Relaxed structures: Hf2Cr3Ir

The amount of Ti in Hf2Cr3Ir was varied, by putting it in place of one Hf atom in cells of 36 and 12 atoms. In each cell the atoms and the lattice relaxed.

Hf2Cr3Ir (P63/mmc), relaxed in LDA (GPAW):
{"group": "P6_3/mmc", "cell": {"a": 4.853, "c": 8.442}, "sites": [["Cr", "6h", 0.1761, 0.3521, 0.75], ["Hf", "4f", "1/3", "2/3", 0.0636], ["Ir", "2a", 0, 0, 0]]}

Hf2Cr3Ir (P63/mmc), relaxed in HSE06 (our DFT code):
{"group": "P6_3/mmc", "cell": {"a": 4.906, "c": 8.566}, "sites": [["Cr", "6h", 0.1806, 0.3611, 0.75], ["Hf", "4f", "1/3", "2/3", 0.0647], ["Ir", "2a", 0, 0, 0]]}

Ti substituting for Hf in Hf2Cr3Ir (P63/mmc), 8.33% Ti, relaxed in r2SCAN (our DFT code):
{"group": "P31m", "cell": {"a": 8.523, "c": 8.524}, "sites": [["Cr", "3c", 0, 0.491, 0.2495], ["Cr", "3c", 0, 0.8444, 0.7511], ["Cr", "6d", 0.1552, 0.3306, 0.2487], ["Cr", "6d", 0.1762, 0.6661, 0.7504], ["Hf", "1a", 0, 0, 0.4343], ["Hf", "2b", "1/3", "2/3", 0.063], ["Hf", "2b", "1/3", "2/3", 0.4359], ["Hf", "3c", 0, 0.3294, 0.9384], ["Hf", "3c", 0, 0.3327, 0.5636], ["Ir", "3c", 0, 0.6665, 0.4999], ["Ir", "3c", 0, 0.6683, 0.9999], ["Ti", "1a", 0, 0, 0.0663]]}

Ti substituting for Hf in Hf2Cr3Ir (P63/mmc), 8.33% Ti, relaxed in PBEsol (our DFT code):
{"group": "P31m", "cell": {"a": 8.472, "c": 8.478}, "sites": [["Cr", "3c", 0, 0.4912, 0.2494], ["Cr", "3c", 0, 0.8436, 0.751], ["Cr", "6d", 0.156, 0.3307, 0.2488], ["Cr", "6d", 0.1756, 0.6661, 0.7504], ["Hf", "1a", 0, 0, 0.4343], ["Hf", "2b", "1/3", "2/3", 0.063], ["Hf", "2b", "1/3", "2/3", 0.4359], ["Hf", "3c", 0, 0.3294, 0.9385], ["Hf", "3c", 0, 0.3328, 0.5636], ["Ir", "3c", 0, 0.6666, 0.4999], ["Ir", "3c", 0, 0.6683, 0.9999], ["Ti", "1a", 0, 0, 0.0655]]}

Ti substituting for Hf in Hf2Cr3Ir (P63/mmc), 8.33% Ti, relaxed in HSE06 (our DFT code):
{"group": "P31m", "cell": {"a": 8.469, "c": 8.553}, "sites": [["Cr", "3c", 0, 0.4942, 0.2494], ["Cr", "3c", 0, 0.85, 0.751], ["Cr", "6d", 0.1471, 0.3279, 0.2482], ["Cr", "6d", 0.1803, 0.666, 0.7504], ["Hf", "1a", 0, 0, 0.4308], ["Hf", "2b", "1/3", "2/3", 0.0644], ["Hf", "2b", "1/3", "2/3", 0.4341], ["Hf", "3c", 0, 0.3294, 0.9381], ["Hf", "3c", 0, 0.3328, 0.5642], ["Ir", "3c", 0, 0.6668, 0.5002], ["Ir", "3c", 0, 0.6694, 0.9992], ["Ti", "1a", 0, 0, 0.074]]}

Ti substituting for Hf in Hf2Cr3Ir (P63/mmc), 25% Ti, relaxed in r2SCAN (our DFT code):
12
Lattice="4.8963 0 0 -2.4481 4.2403 0 0 0 8.4885" pbc="T T T"
Ti 0 2.827 0.55
Cr 1.292 0.746 2.097
Cr 3.604 0.746 2.097
Cr 2.448 2.748 2.097
Hf 0 2.827 3.673
Ir 0 0 4.243
Hf 2.448 1.413 4.784
Cr 0 1.505 6.385
Cr -1.145 3.488 6.385
Cr 1.145 3.488 6.385
Hf 2.448 1.413 7.994
Ir 0 0 8.486

Ti substituting for Hf in Hf2Cr3Ir (P63/mmc), 25% Ti, relaxed in PBEsol (our DFT code):
12
Lattice="4.867 0 0 -2.4335 4.215 0 0 0 8.4426" pbc="T T T"
Ti 0 2.81 0.541
Cr 1.281 0.739 2.086
Cr 3.586 0.739 2.086
Cr 2.434 2.736 2.086
Hf 0 2.81 3.654
Ir 0 0 4.219
Hf 2.434 1.405 4.759
Cr 0 1.489 6.35
Cr -1.144 3.47 6.35
Cr 1.144 3.47 6.35
Hf 2.434 1.405 7.951
Ir 0 0 8.442

Ti substituting for Hf in Hf2Cr3Ir (P63/mmc), 25% Ti, relaxed in LDA (GPAW):
12
Lattice="4.8163 0 0 -2.4082 4.171 0 0 0 8.3935" pbc="T T T"
Ti 0 2.781 0.54
Cr 1.268 0.732 2.074
Cr 3.549 0.732 2.074
Cr 2.408 2.707 2.074
Hf 0 2.781 3.629
Ir 0 0 4.195
Hf 2.408 1.39 4.735
Cr 0 1.474 6.313
Cr -1.132 3.434 6.313
Cr 1.132 3.434 6.313
Hf 2.408 1.39 7.905
Ir 0 0 8.393

Ti substituting for Hf in Hf2Cr3Ir (P63/mmc), 25% Ti, relaxed in HSE06 (our DFT code):
12
Lattice="4.8619 0 0 -2.4309 4.2105 0 0 0 8.5296" pbc="T T T"
Ti 0 2.807 0.612
Cr 1.292 0.746 2.1
Cr 3.57 0.746 2.1
Cr 2.431 2.718 2.1
Hf 0 2.807 3.649
Ir 0 0 4.277
Hf 2.431 1.404 4.792
Cr 0 1.54 6.417
Cr -1.097 3.44 6.417
Cr 1.097 3.44 6.417
Hf 2.431 1.404 8.053
Ir 0 0 8.509
